Relaxed crystal structures

BeAl2SnN4 (Pmn21), relaxed in r2SCAN:
{"group": "Pmn2_1", "cell": {"a": 6.231, "b": 5.439, "c": 5.052}, "sites": [["Al", "4b", 0.251, 0.3381, 0], ["Sn", "2a", 0, 0.8458, -0.0013], ["Be", "2a", 0, 0.1813, 0.503], ["N", "4b", 0.2278, 0.3366, 0.3739], ["N", "2a", 0, 0.8472, 0.4115], ["N", "2a", 0, 0.1975, 0.8571]]}

MgBeSnSiN4 (Pc), relaxed in r2SCAN:
{"group": "Pn", "cell": {"a": 6.345, "b": 5.39, "c": 5.045, "beta": 90.28}, "sites": [["Be", "2a", 0.125, 0.8206, 0], ["Si", "2a", 0.3761, 0.3239, -0.002], ["Sn", "2a", 0.6233, 0.8426, -0.0062], ["Mg", "2a", 0.8782, 0.3455, -0.0123], ["N", "2a", 0.0984, 0.8045, 0.3499], ["N", "2a", 0.3993, 0.2987, 0.3426], ["N", "2a", 0.6535, 0.8498, 0.4048], ["N", "2a", 0.8537, 0.3626, 0.4037]]}

Be2SnSiN4 (Pc), relaxed in r2SCAN:
{"group": "Pn", "cell": {"a": 6, "b": 5.254, "c": 4.882, "beta": 89.85}, "sites": [["Be", "2a", 0.125, 0.8076, 0], ["Be", "2a", 0.3765, 0.3469, 0.0015], ["Sn", "2a", 0.6263, 0.8439, -0.0044], ["Si", "2a", 0.876, 0.3416, -0.0005], ["N", "2a", 0.1301, 0.7889, 0.3633], ["N", "2a", 0.3994, 0.3538, 0.3635], ["N", "2a", 0.6177, 0.8388, 0.42], ["N", "2a", 0.8525, 0.3461, 0.3571]]}

BeAl2SnN4 (Pc), relaxed in r2SCAN:
{"group": "Pn", "cell": {"a": 6.281, "b": 5.413, "c": 5.051, "beta": 90.03}, "sites": [["Al", "2a", 0.125, 0.8194, 0], ["Al", "2a", 0.3745, 0.3411, -0.0009], ["Sn", "2a", 0.6253, 0.8332, -0.0017], ["Be", "2a", 0.874, 0.3367, 0.0039], ["N", "2a", 0.1313, 0.8043, 0.3746], ["N", "2a", 0.3894, 0.3562, 0.3729], ["N", "2a", 0.6205, 0.837, 0.4111], ["N", "2a", 0.8604, 0.3413, 0.3554]]}

BeAl2SnN4 (I-42m), relaxed in r2SCAN:
{"group": "I-42m", "cell": {"a": 4.405, "c": 8.842}, "sites": [["Be", "2a", 0, 0, 0], ["Sn", "2b", 0, 0, 0.5], ["Al", "4d", 0, 0.5, 0.25], ["N", "8i", 0.225, 0.225, 0.1291]]}
